Relaxed structures from a DFT study of an adatom of Bi on free-standing monolayer 1T-PtSe2

They can include metastable forms and reference structures, such as a clean host or a free molecule. Learned potentials proposed many of the starting structures, and made any amorphous part.

A slab (BiPt25Se50, charge +1), relaxed in HSE06:
76
Lattice="18.4601 0 0 -9.23 15.9869 0 0 0 19" pbc="T T F"
Se 9.235 7.402 7.448
Se 9.232 13.664 7.423
Se 9.23 1.048 7.543
Se 7.354 4.209 7.527
Se 11.116 4.21 7.533
Se 5.536 7.433 7.469
Se 12.928 7.437 7.481
Se 7.374 10.634 7.47
Se -3.693 10.679 7.523
Se -0.003 10.675 7.538
Se 3.688 10.673 7.513
Se 11.086 10.651 7.487
Se 1.856 13.866 7.547
Se 5.469 1.052 7.627
Se 12.991 1.056 7.625
Se 3.617 4.195 7.639
Se -1.826 7.462 7.57
Se 1.824 7.461 7.565
Se -5.569 13.896 7.611
Se -1.861 13.866 7.553
Se 5.564 13.891 7.594
Se 14.851 4.193 7.65
Se 0.001 4.275 7.761
Se 1.727 1.102 7.884
Se 16.742 1.1 7.883
Pt 9.23 9.535 8.744
Pt 9.233 3.183 8.83
Pt -3.696 6.408 8.846
Pt 3.699 6.408 8.836
Pt 7.384 6.368 8.781
Pt 11.081 6.368 8.788
Pt -1.852 9.616 8.841
Pt 1.85 9.615 8.836
Pt 5.54 9.568 8.779
Pt 12.917 9.574 8.791
Pt 7.387 12.696 8.833
Pt 11.064 12.704 8.848
Pt -0.001 12.802 8.844
Pt 3.698 12.791 8.849
Pt 7.379 0.002 8.864
Pt 11.082 0.001 8.861
Pt 5.529 3.192 8.902
Pt 12.937 3.189 8.91
Pt 0.001 6.456 8.946
Pt -3.701 12.796 8.861
Pt 3.681 0.019 8.996
Pt 14.782 0.012 8.983
Pt 9.229 15.725 9
Pt -1.829 3.274 9.129
Pt 1.84 3.279 9.122
Se 9.23 5.327 10.102
Se 5.556 5.355 10.139
Se 12.907 5.353 10.149
Se -3.716 8.542 10.119
Se 3.714 8.541 10.112
Se 7.395 8.496 10.063
Se 11.063 8.497 10.072
Se 9.224 11.609 10.104
Se -1.849 11.737 10.144
Se 1.849 11.736 10.139
Se 5.524 11.663 10.138
Se 0.001 14.931 10.147
Se 7.403 2.139 10.165
Se 11.06 2.136 10.167
Se 0 8.611 10.177
Se -5.529 11.671 10.153
Se -3.659 14.908 10.2
Se 3.664 14.903 10.189
Se 3.737 2.149 10.319
Se 14.732 2.137 10.322
Se -1.893 5.484 10.279
Se 1.899 5.488 10.274
Se 7.262 14.745 10.307
Se -7.252 14.769 10.346
Se 0.014 3.001 10.813
Bi 0.005 0.416 11.577

A slab (BiPt25Se50, charge +1, net moment 2 μB), relaxed in HSE06:
76
Lattice="18.4601 0 0 -9.23 15.9869 0 0 0 19" pbc="T T F"
Se 11.076 4.263 6.84
Se 1.846 1.071 6.902
Se 5.522 1.057 6.891
Se 9.224 1.059 6.856
Se 12.928 1.059 6.856
Se 16.63 1.057 6.892
Se 0.009 4.263 6.886
Se 3.683 4.263 6.886
Se 7.375 4.261 6.856
Se 14.777 4.261 6.856
Se -1.838 7.466 6.874
Se 1.846 7.463 6.888
Se 5.53 7.466 6.874
Se 9.227 7.47 6.856
Se 12.925 7.47 6.856
Se -3.687 10.666 6.886
Se 0.002 10.657 6.888
Se 3.69 10.657 6.888
Se 7.38 10.666 6.886
Se 11.076 10.678 6.892
Se -1.85 13.848 6.886
Se 1.846 13.846 6.874
Se 5.543 13.848 6.886
Se -5.534 13.853 6.903
Se 9.226 13.853 6.904
Pt 9.233 3.199 8.15
Pt 12.92 3.199 8.15
Pt 11.076 6.392 8.15
Pt 3.719 0.016 8.213
Pt 7.392 0.003 8.176
Pt 11.076 0.001 8.162
Pt 14.76 0.003 8.176
Pt 18.433 0.016 8.214
Pt 1.846 3.205 8.203
Pt 5.545 3.203 8.176
Pt 16.608 3.203 8.176
Pt -3.692 6.395 8.161
Pt 0 6.397 8.186
Pt 3.693 6.397 8.186
Pt 7.385 6.395 8.161
Pt -1.844 9.591 8.187
Pt 1.846 9.592 8.192
Pt 5.537 9.591 8.186
Pt 9.229 9.584 8.176
Pt 12.924 9.584 8.176
Pt -3.686 12.786 8.204
Pt 0.002 12.789 8.187
Pt 3.69 12.789 8.187
Pt 7.378 12.786 8.204
Pt 11.076 12.758 8.216
Se -0.014 2.148 9.505
Se 3.707 2.148 9.504
Se 7.399 2.141 9.472
Se 11.076 2.139 9.454
Se 14.753 2.141 9.472
Se -1.858 5.329 9.474
Se 1.846 5.336 9.496
Se 5.55 5.329 9.474
Se 9.236 5.326 9.454
Se 12.916 5.326 9.454
Se -3.698 8.517 9.474
Se -0.003 8.525 9.491
Se 3.695 8.525 9.491
Se 7.391 8.517 9.474
Se 11.076 8.509 9.472
Se -5.531 11.703 9.506
Se -1.84 11.72 9.497
Se 1.846 11.727 9.491
Se 5.532 11.72 9.497
Se 9.223 11.703 9.506
Se -7.383 14.923 9.465
Se -3.671 14.926 9.505
Se 0.006 14.932 9.474
Se 3.687 14.932 9.474
Se 7.363 14.926 9.505
Bi -7.373 14.919 12.16

A slab (BiPt25Se50, charge +1), relaxed in HSE06:
76
Lattice="18.4601 0 0 -9.23 15.9869 0 0 0 19" pbc="T T F"
Se 9.212 1.07 7.14
Se 12.906 1.075 7.125
Se 11.063 4.277 7.141
Se 1.849 1.05 7.245
Se 5.511 1.052 7.211
Se 16.616 1.064 7.186
Se 0.016 4.256 7.205
Se 3.682 4.259 7.208
Se 7.371 4.271 7.171
Se 14.778 4.267 7.158
Se -1.833 7.457 7.183
Se 1.854 7.456 7.205
Se 5.537 7.471 7.208
Se 9.229 7.492 7.211
Se 12.928 7.462 7.168
Se 0.01 10.648 7.183
Se 3.707 10.647 7.205
Se -3.689 10.656 7.186
Se 7.4 10.663 7.245
Se 11.078 10.675 7.22
Se -5.551 13.845 7.22
Se -1.844 13.849 7.168
Se 1.848 13.844 7.158
Se 5.54 13.854 7.186
Se 9.205 13.87 7.209
Pt 11.068 0.004 8.441
Pt 12.915 3.202 8.441
Pt 7.393 0 8.47
Pt 14.737 0.018 8.453
Pt 18.42 0.013 8.53
Pt 1.848 3.195 8.527
Pt 5.542 3.195 8.492
Pt 9.229 3.198 8.453
Pt 16.607 3.201 8.483
Pt -3.688 6.393 8.473
Pt 0.004 6.392 8.5
Pt 3.695 6.393 8.51
Pt 7.388 6.393 8.492
Pt 11.08 6.387 8.47
Pt -5.528 9.584 8.491
Pt -1.839 9.588 8.485
Pt 1.85 9.59 8.5
Pt 5.541 9.592 8.528
Pt 9.252 9.569 8.55
Pt -7.386 12.791 8.514
Pt -3.68 12.785 8.491
Pt 0.004 12.787 8.473
Pt 3.685 12.794 8.483
Pt 7.352 12.818 8.53
Pt -5.507 15.98 8.549
Se 11.074 2.133 9.742
Se -0.023 2.147 9.821
Se 3.713 2.134 9.825
Se 7.404 2.13 9.779
Se 14.74 2.139 9.76
Se -1.855 5.326 9.786
Se 1.848 5.331 9.815
Se 5.554 5.319 9.793
Se 9.241 5.313 9.779
Se 12.918 5.32 9.76
Se -3.685 8.517 9.784
Se -0.001 8.527 9.796
Se 3.691 8.523 9.815
Se 7.392 8.507 9.826
Se 11.104 8.497 9.81
Se -5.523 11.715 9.807
Se -1.835 11.722 9.784
Se 1.844 11.733 9.787
Se 5.513 11.736 9.821
Se -3.652 14.911 9.81
Se 0.006 14.929 9.76
Se 3.671 14.942 9.76
Se 7.333 14.95 9.813
Se 9.197 11.776 9.854
Se -7.445 14.924 9.853
Bi 10.15 13.326 11.875

A slab (BiPt25Se50, net moment 1 μB), relaxed in HSE06:
76
Lattice="18.4601 0 0 -9.23 15.9869 0 0 0 19" pbc="T T F"
Se 5.549 7.435 7.387
Se 9.23 7.403 7.38
Se 12.911 7.435 7.387
Se 7.378 10.621 7.354
Se 11.082 10.621 7.354
Se -3.691 10.69 7.417
Se 0 10.697 7.441
Se 3.691 10.69 7.417
Se 9.23 13.774 7.389
Se 9.23 1.065 7.507
Se 7.356 4.214 7.487
Se 11.105 4.214 7.487
Se -1.831 7.473 7.471
Se 1.832 7.473 7.471
Se -5.55 13.925 7.522
Se -1.853 13.892 7.481
Se 1.853 13.892 7.482
Se 5.55 13.925 7.523
Se 5.47 1.068 7.589
Se 12.99 1.067 7.589
Se 3.637 4.202 7.575
Se 14.823 4.202 7.574
Se 0 4.291 7.682
Se 1.715 1.11 7.878
Se 16.746 1.11 7.877
Pt 7.384 6.381 8.722
Pt 11.076 6.381 8.722
Pt -1.851 9.63 8.738
Pt 1.851 9.63 8.738
Pt 5.541 9.581 8.684
Pt 9.23 9.553 8.654
Pt 12.92 9.581 8.684
Pt 7.378 12.726 8.726
Pt 11.082 12.726 8.726
Pt 7.378 0.01 8.819
Pt 11.083 0.011 8.819
Pt 9.23 3.193 8.797
Pt -3.703 6.426 8.754
Pt 3.704 6.426 8.754
Pt -3.697 12.804 8.767
Pt 0 12.814 8.766
Pt 3.697 12.803 8.767
Pt 14.787 0.008 8.95
Pt 5.524 3.2 8.863
Pt 12.936 3.2 8.862
Pt 0 6.478 8.852
Pt 3.674 0.008 8.95
Pt -1.842 3.31 9.057
Pt 1.842 3.31 9.057
Pt 9.23 15.78 9.082
Se 7.389 8.523 9.981
Se 11.071 8.523 9.981
Se -3.71 8.562 10.021
Se 3.71 8.563 10.022
Se 9.23 11.643 9.981
Se -5.532 11.672 10.03
Se 5.533 11.672 10.03
Se 7.397 2.144 10.13
Se 11.064 2.144 10.13
Se 9.23 5.348 10.053
Se 5.546 5.38 10.081
Se 12.914 5.38 10.08
Se 0 8.632 10.079
Se -1.849 11.739 10.053
Se 1.85 11.739 10.054
Se -3.659 14.893 10.137
Se 0 14.927 10.095
Se 3.66 14.893 10.137
Se -1.899 5.529 10.19
Se 1.899 5.529 10.191
Se -7.29 14.71 10.227
Se 7.292 14.711 10.227
Se 3.718 2.159 10.271
Se 14.743 2.159 10.27
Se -0.001 3.1 10.735
Bi 0 0.637 11.646

A slab (BiPt25Se50, net moment 3 μB), relaxed in HSE06:
76
Lattice="18.4601 0 0 -9.23 15.9869 0 0 0 19" pbc="T T F"
Se 5.56 1.078 7.012
Se 9.23 1.065 7.013
Se 12.9 1.078 7.011
Se 0 4.259 7.049
Se 3.685 4.261 7.037
Se 7.383 4.264 7.014
Se 11.077 4.264 7.013
Se 14.776 4.261 7.037
Se 9.23 7.437 7.012
Se -1.844 7.461 7.041
Se 1.845 7.461 7.041
Se 5.536 7.468 7.037
Se 12.924 7.468 7.037
Se -3.695 10.66 7.049
Se 0 10.656 7.041
Se 3.696 10.66 7.049
Se -1.851 13.85 7.037
Se 1.852 13.85 7.037
Se 1.842 1.053 7.071
Se 16.618 1.052 7.071
Se 7.393 10.668 7.07
Se 11.067 10.668 7.07
Se -5.551 13.858 7.071
Se 5.552 13.859 7.071
Se 9.23 13.855 7.074
Pt 7.388 0.003 8.327
Pt 11.073 0.003 8.326
Pt 5.542 3.199 8.327
Pt 9.23 3.198 8.315
Pt 12.918 3.199 8.326
Pt -3.692 6.395 8.339
Pt 0 6.395 8.345
Pt 3.692 6.395 8.339
Pt 7.385 6.391 8.327
Pt 11.076 6.391 8.327
Pt -1.846 9.592 8.345
Pt 1.846 9.592 8.345
Pt 0 12.79 8.339
Pt 0 0.001 8.38
Pt 3.712 0.011 8.352
Pt 14.748 0.012 8.352
Pt -1.848 3.197 8.353
Pt 1.848 3.197 8.354
Pt -5.539 9.591 8.353
Pt 5.539 9.591 8.353
Pt 9.23 9.57 8.352
Pt -7.383 12.789 8.38
Pt -3.691 12.791 8.354
Pt 3.691 12.791 8.353
Pt 7.383 12.788 8.38
Se 3.709 2.141 9.647
Se 7.39 2.135 9.624
Se 11.07 2.135 9.623
Se 14.752 2.141 9.647
Se -1.849 5.332 9.647
Se 1.849 5.332 9.647
Se 5.542 5.327 9.634
Se 9.23 5.322 9.624
Se 12.918 5.327 9.634
Se -3.69 8.522 9.647
Se 0 8.526 9.647
Se 3.691 8.522 9.647
Se 7.384 8.508 9.647
Se 11.077 8.508 9.647
Se -1.841 11.725 9.647
Se 1.842 11.725 9.647
Se -3.675 14.93 9.647
Se 0 14.926 9.634
Se 3.676 14.93 9.647
Se 0 2.141 9.665
Se -5.53 11.719 9.665
Se 5.53 11.719 9.665
Se 9.23 11.746 9.708
Se -7.404 14.909 9.71
Se 7.405 14.909 9.71
Bi 9.227 13.863 11.989

A slab (BiPt25Se50, net moment 1 μB), relaxed in HSE06:
76
Lattice="18.4601 0 0 -9.23 15.9869 0 0 0 19" pbc="T T F"
Se 7.381 4.228 7.406
Se 11.05 4.25 7.403
Se 3.712 4.25 7.406
Se 9.217 7.449 7.386
Se 1.847 7.495 7.434
Se 5.545 7.452 7.39
Se 12.919 7.495 7.43
Se 1.868 1.048 7.526
Se 5.524 1.017 7.513
Se 9.241 1.016 7.514
Se 12.897 1.047 7.525
Se -0.018 4.266 7.468
Se 14.782 4.267 7.467
Se -1.846 7.499 7.45
Se -3.7 10.695 7.513
Se 0.008 10.695 7.515
Se -1.847 13.856 7.547
Se 3.703 10.73 7.579
Se 7.382 10.743 7.587
Se 11.063 10.728 7.573
Se -5.614 13.849 7.629
Se 1.921 13.849 7.633
Se 16.612 1.051 7.708
Se 5.691 13.868 7.982
Se 9.079 13.864 7.971
Pt 1.87 3.225 8.747
Pt 5.54 3.19 8.743
Pt 9.223 3.19 8.742
Pt 12.893 3.229 8.745
Pt -3.698 6.424 8.741
Pt 0.003 6.423 8.742
Pt 3.697 6.391 8.704
Pt 7.382 6.372 8.696
Pt 11.067 6.391 8.7
Pt -1.849 3.264 8.848
Pt 5.524 9.548 8.794
Pt 9.242 9.546 8.789
Pt -5.539 9.6 8.798
Pt -1.847 9.611 8.79
Pt 1.845 9.6 8.802
Pt -1.848 15.981 8.838
Pt 3.671 0.005 8.88
Pt 11.093 0.005 8.883
Pt -3.701 12.797 8.855
Pt 0.007 12.797 8.857
Pt 3.71 12.78 9.018
Pt 11.057 12.778 9.013
Pt -0.001 0.092 9.056
Pt 14.766 0.096 9.065
Pt 7.386 12.588 9.299
Se 5.539 5.33 10.011
Se 9.226 5.331 10.008
Se 1.861 5.359 10.028
Se 12.902 5.363 10.026
Se 7.384 8.452 10.045
Se 3.698 2.186 10.09
Se 7.382 2.159 10.079
Se 11.067 2.188 10.088
Se -1.848 5.42 10.075
Se -3.692 8.523 10.071
Se -0.003 8.523 10.072
Se 3.682 8.468 10.06
Se 11.083 8.468 10.055
Se -1.848 11.72 10.127
Se 0.057 2.322 10.189
Se 14.703 2.329 10.188
Se -5.494 11.681 10.181
Se 1.8 11.682 10.184
Se -3.691 14.931 10.166
Se -0.007 14.931 10.168
Se 5.426 11.486 10.323
Se 9.346 11.482 10.32
Se -7.362 14.958 10.296
Se 3.665 14.961 10.3
Bi 16.603 0.031 11.14
Se 7.408 13.523 11.614

A slab (BiPt25Se50, charge -1), relaxed in r2SCAN+rVV10:
76
Lattice="18.4222 0 0 -9.2111 15.9541 0 0 0 19" pbc="T T F"
Se 3.714 4.244 7.369
Se 7.368 4.215 7.376
Se 11.023 4.244 7.368
Se 14.753 4.243 7.449
Se 5.537 7.426 7.352
Se 9.2 7.426 7.352
Se -1.842 7.472 7.417
Se 1.845 7.472 7.402
Se 12.893 7.472 7.401
Se 1.896 1.043 7.48
Se 5.52 1.015 7.479
Se 9.217 1.015 7.479
Se 12.842 1.044 7.479
Se -0.015 4.243 7.45
Se -3.692 10.665 7.479
Se 0.008 10.665 7.479
Se -1.842 13.824 7.513
Se 3.697 10.707 7.556
Se 7.369 10.72 7.564
Se 11.04 10.707 7.555
Se -5.6 13.817 7.61
Se 1.915 13.817 7.61
Se 16.58 1.012 7.754
Se 5.68 13.835 8.007
Se 9.057 13.836 8.008
Pt 1.872 3.22 8.745
Pt 5.533 3.181 8.732
Pt 9.204 3.181 8.731
Pt 12.865 3.22 8.744
Pt -3.689 6.402 8.734
Pt 0.004 6.402 8.735
Pt 3.692 6.376 8.695
Pt 7.369 6.354 8.687
Pt 11.045 6.376 8.694
Pt 5.511 9.522 8.787
Pt 9.226 9.522 8.786
Pt -5.525 9.574 8.792
Pt -1.842 9.581 8.777
Pt 1.84 9.574 8.793
Pt -3.688 12.762 8.847
Pt 0.003 12.762 8.847
Pt -1.842 15.946 8.824
Pt -1.842 3.246 8.861
Pt -5.524 15.951 8.881
Pt 1.839 15.952 8.88
Pt 3.694 12.749 9.03
Pt 11.043 12.749 9.029
Pt 0.038 0.087 9.101
Pt 14.7 0.087 9.1
Pt 7.369 12.529 9.322
Se 5.528 5.318 10.022
Se 9.209 5.318 10.021
Se 1.863 5.354 10.046
Se 12.874 5.355 10.045
Se 7.369 2.147 10.091
Se 3.699 2.178 10.1
Se 11.039 2.179 10.099
Se -1.843 5.408 10.092
Se 3.671 8.446 10.075
Se 7.369 8.43 10.058
Se 11.066 8.445 10.074
Se -3.681 8.499 10.083
Se -0.004 8.499 10.084
Se -1.842 11.683 10.139
Se 0.084 2.33 10.21
Se 14.652 2.33 10.21
Se -5.467 11.645 10.201
Se 1.782 11.646 10.202
Se -3.665 14.885 10.188
Se -0.019 14.886 10.188
Se -7.302 14.926 10.329
Se 3.618 14.926 10.329
Se 5.392 11.44 10.358
Se 9.346 11.44 10.358
Bi 7.368 15.936 11.076
Se 7.368 13.434 11.648

A slab (BiPt25Se50, charge -1), relaxed in HSE06:
76
Lattice="18.4601 0 0 -9.23 15.9869 0 0 0 19" pbc="T T F"
Se 7.385 4.23 7.392
Se 3.72 4.257 7.39
Se 11.049 4.258 7.391
Se 5.548 7.447 7.371
Se 9.222 7.447 7.372
Se -1.846 7.489 7.435
Se 1.848 7.49 7.421
Se 12.921 7.49 7.422
Se 5.533 1.022 7.496
Se 9.235 1.023 7.496
Se 1.909 1.057 7.497
Se 12.859 1.057 7.496
Se -0.017 4.254 7.474
Se 14.786 4.253 7.475
Se -3.7 10.69 7.496
Se 0.008 10.69 7.495
Se -1.846 13.856 7.53
Se 3.705 10.732 7.572
Se 7.385 10.741 7.578
Se 11.064 10.733 7.574
Se -5.61 13.848 7.629
Se 1.918 13.849 7.628
Se 16.615 1.015 7.78
Se 5.69 13.868 8.022
Se 9.08 13.869 8.025
Pt 1.878 3.232 8.745
Pt 5.546 3.193 8.727
Pt 9.224 3.193 8.727
Pt 12.892 3.232 8.746
Pt -3.695 6.418 8.734
Pt 0.005 6.418 8.733
Pt 3.701 6.394 8.692
Pt 7.385 6.373 8.681
Pt 11.069 6.394 8.693
Pt 5.524 9.548 8.782
Pt 9.246 9.548 8.783
Pt -5.535 9.597 8.789
Pt -1.845 9.605 8.771
Pt 1.844 9.597 8.786
Pt -3.695 12.791 8.843
Pt 0.003 12.791 8.842
Pt -1.846 15.983 8.82
Pt 3.699 0.002 8.876
Pt 11.069 0.002 8.875
Pt -1.845 3.252 8.865
Pt 3.701 12.779 9.024
Pt 11.068 12.779 9.026
Pt 0.045 0.093 9.098
Pt 14.724 0.092 9.096
Pt 7.384 12.563 9.316
Se 5.541 5.334 9.995
Se 9.228 5.334 9.996
Se 1.867 5.372 10.025
Se 12.903 5.371 10.026
Se 3.68 8.472 10.049
Se 7.384 8.452 10.032
Se 3.71 2.187 10.074
Se 7.384 2.156 10.064
Se 11.059 2.186 10.075
Se -1.845 5.422 10.07
Se -3.687 8.521 10.058
Se -0.003 8.521 10.056
Se 11.089 8.471 10.051
Se -1.845 11.71 10.111
Se 0.088 2.333 10.19
Se 14.683 2.332 10.189
Se -5.477 11.673 10.177
Se 1.786 11.673 10.174
Se -3.67 14.918 10.163
Se -0.021 14.917 10.163
Se 5.412 11.474 10.328
Se 9.357 11.474 10.33
Se -7.311 14.959 10.302
Se 3.62 14.959 10.3
Bi 7.384 15.971 11.057
Se 7.381 13.474 11.629

A slab (BiPt25Se50, charge -2, net moment 1 μB), relaxed in r2SCAN+rVV10:
76
Lattice="18.4222 0 0 -9.2111 15.9541 0 0 0 19" pbc="T T F"
Se 7.371 4.22 7.348
Se 5.53 7.439 7.339
Se 9.207 7.442 7.332
Se -0.01 4.24 7.443
Se 3.706 4.246 7.358
Se 11.029 4.248 7.352
Se 14.726 4.255 7.42
Se -1.844 7.482 7.398
Se 1.849 7.472 7.395
Se 12.892 7.472 7.388
Se 1.89 1.038 7.491
Se 5.523 1.01 7.475
Se 9.22 1.013 7.477
Se 12.844 1.039 7.481
Se -3.694 10.667 7.482
Se 0.006 10.665 7.477
Se 11.031 10.702 7.539
Se -1.841 13.822 7.52
Se 3.702 10.709 7.561
Se 7.367 10.73 7.578
Se -5.608 13.812 7.615
Se 1.915 13.815 7.614
Se 16.583 1.005 7.76
Se 5.686 13.839 8.02
Se 9.053 13.838 8.029
Pt 1.87 3.224 8.743
Pt 5.543 3.18 8.716
Pt 9.2 3.182 8.718
Pt 12.863 3.223 8.733
Pt -3.683 6.398 8.719
Pt 0.007 6.399 8.725
Pt 3.695 6.376 8.685
Pt 7.373 6.355 8.666
Pt 11.044 6.379 8.678
Pt 5.51 9.522 8.791
Pt 9.227 9.522 8.785
Pt -5.528 9.579 8.787
Pt -1.844 9.581 8.773
Pt 1.842 9.572 8.791
Pt -1.841 15.947 8.824
Pt -1.841 3.243 8.856
Pt -3.686 12.763 8.854
Pt 0.005 12.758 8.851
Pt -5.52 15.946 8.882
Pt 1.84 15.95 8.881
Pt 3.701 12.749 9.04
Pt 11.052 12.739 9.037
Pt 0.035 0.092 9.113
Pt 14.703 0.089 9.112
Pt 7.366 12.527 9.342
Se 5.535 5.314 10.002
Se 9.209 5.317 10.002
Se 1.874 5.358 10.047
Se 12.876 5.359 10.029
Se 7.368 2.146 10.09
Se 3.708 2.18 10.091
Se 11.041 2.18 10.093
Se -1.841 5.407 10.076
Se 3.671 8.437 10.077
Se 7.373 8.419 10.052
Se 11.068 8.445 10.063
Se -3.676 8.486 10.076
Se -0.004 8.497 10.076
Se -1.829 11.67 10.149
Se 0.111 2.327 10.228
Se 14.646 2.339 10.204
Se -5.46 11.644 10.212
Se 1.781 11.641 10.204
Se -3.665 14.89 10.194
Se -0.014 14.882 10.191
Se -7.295 14.931 10.336
Se 3.616 14.928 10.336
Se 5.391 11.428 10.375
Se 9.359 11.432 10.365
Bi 7.371 15.942 11.084
Se 7.366 13.438 11.668

A slab (BiPt25Se50, charge +2, net moment 1 μB), relaxed in HSE06:
76
Lattice="18.4601 0 0 -9.23 15.9869 0 0 0 19" pbc="T T F"
Se 9.231 1.056 7.426
Se 7.353 4.24 7.408
Se 11.11 4.24 7.408
Se 9.231 7.441 7.358
Se 5.516 7.457 7.403
Se 12.946 7.457 7.403
Se 7.374 10.68 7.419
Se 11.089 10.68 7.419
Se 9.231 13.72 7.396
Se 5.483 1.063 7.503
Se 12.979 1.063 7.503
Se 3.605 4.216 7.543
Se 14.857 4.216 7.543
Se -1.818 7.468 7.5
Se 1.82 7.468 7.5
Se -3.683 10.685 7.452
Se 0.001 10.675 7.475
Se 3.685 10.684 7.452
Se -5.565 13.899 7.514
Se -1.857 13.863 7.464
Se 1.859 13.863 7.464
Se 5.567 13.899 7.514
Se 1.763 1.108 7.686
Se 16.699 1.108 7.686
Se 0.001 4.264 7.66
Pt 9.231 3.202 8.706
Pt 7.383 6.388 8.687
Pt 11.08 6.388 8.687
Pt 5.542 9.589 8.717
Pt 9.231 9.559 8.675
Pt 12.92 9.589 8.717
Pt 7.385 0.015 8.754
Pt 11.077 0.015 8.754
Pt 5.536 3.208 8.78
Pt 12.926 3.208 8.781
Pt -3.692 6.412 8.767
Pt 3.695 6.412 8.767
Pt -1.848 9.618 8.775
Pt 1.85 9.618 8.775
Pt 7.404 12.735 8.775
Pt 11.058 12.736 8.775
Pt -3.697 12.806 8.778
Pt 0.001 12.809 8.766
Pt 3.699 12.806 8.778
Pt 3.697 0.043 8.865
Pt 14.765 0.043 8.865
Pt 0.001 6.441 8.867
Pt 9.231 15.845 8.866
Pt -1.842 3.248 8.999
Pt 1.844 3.249 8.999
Se 7.407 2.159 10.044
Se 11.055 2.159 10.044
Se 9.231 5.337 9.991
Se 5.568 5.354 10.045
Se 12.895 5.354 10.045
Se -3.72 8.545 10.045
Se 3.722 8.545 10.045
Se 7.403 8.506 9.991
Se 11.059 8.506 9.991
Se 0.001 14.953 10.05
Se 0.001 8.595 10.109
Se 9.231 11.631 10.055
Se -5.54 11.697 10.07
Se -1.85 11.75 10.07
Se 1.852 11.75 10.07
Se 5.542 11.697 10.07
Se -3.661 14.935 10.097
Se 3.663 14.935 10.097
Se 3.755 2.158 10.195
Se 14.708 2.157 10.196
Se -1.892 5.438 10.183
Se 1.895 5.439 10.183
Se -7.273 14.844 10.228
Se 7.275 14.844 10.227
Se 0.001 2.8 10.687
Bi 0.001 0.27 11.642

A slab (BiPt25Se50, charge +1), relaxed in HSE06:
76
Lattice="18.4601 0 0 -9.23 15.9869 0 0 0 19" pbc="T T F"
Se 9.23 13.681 7.423
Se 9.23 1.067 7.548
Se 7.35 4.226 7.535
Se 11.112 4.226 7.536
Se 9.231 7.418 7.452
Se 5.534 7.45 7.478
Se 12.927 7.451 7.48
Se -3.69 10.694 7.521
Se 0 10.692 7.542
Se 3.69 10.693 7.52
Se 7.374 10.658 7.479
Se 11.086 10.66 7.481
Se 5.47 1.073 7.631
Se 12.99 1.074 7.63
Se -1.824 7.479 7.574
Se 1.824 7.478 7.573
Se -5.565 13.912 7.606
Se -1.858 13.884 7.554
Se 1.858 13.884 7.553
Se 5.565 13.912 7.603
Se 3.613 4.211 7.651
Se 14.848 4.211 7.652
Se 0 4.292 7.769
Se 1.724 1.121 7.887
Se 16.738 1.12 7.887
Pt 9.23 9.553 8.746
Pt 9.23 3.2 8.836
Pt -3.697 6.426 8.848
Pt 3.698 6.426 8.846
Pt 7.382 6.385 8.789
Pt 11.079 6.385 8.789
Pt -1.851 9.633 8.842
Pt 1.85 9.633 8.842
Pt 5.541 9.588 8.786
Pt 12.919 9.589 8.788
Pt 7.39 12.717 8.84
Pt 11.069 12.718 8.843
Pt 0 12.82 8.847
Pt 7.379 0.019 8.867
Pt 11.081 0.019 8.867
Pt 5.526 3.209 8.912
Pt 12.935 3.208 8.913
Pt -3.699 12.811 8.858
Pt 3.699 12.811 8.856
Pt 3.68 0.034 8.993
Pt 14.78 0.033 8.991
Pt 0 6.474 8.952
Pt 9.23 15.745 9.002
Pt -1.834 3.294 9.133
Pt 1.836 3.295 9.133
Se 9.23 5.345 10.108
Se 5.555 5.373 10.149
Se 7.396 8.515 10.069
Se 11.064 8.515 10.07
Se -3.715 8.56 10.12
Se 3.715 8.56 10.119
Se 9.229 11.627 10.104
Se -5.526 11.684 10.148
Se 5.526 11.683 10.146
Se -1.849 11.754 10.145
Se 1.849 11.754 10.144
Se 7.402 2.155 10.172
Se 11.059 2.155 10.172
Se 12.906 5.372 10.15
Se 0 8.63 10.182
Se -3.661 14.922 10.198
Se 0 14.948 10.151
Se 3.662 14.921 10.197
Se 3.734 2.16 10.326
Se 14.727 2.158 10.326
Se -1.896 5.505 10.284
Se 1.897 5.505 10.284
Se -7.257 14.777 10.327
Se 7.259 14.773 10.322
Se 0.002 3.022 10.823
Bi 0 0.436 11.577
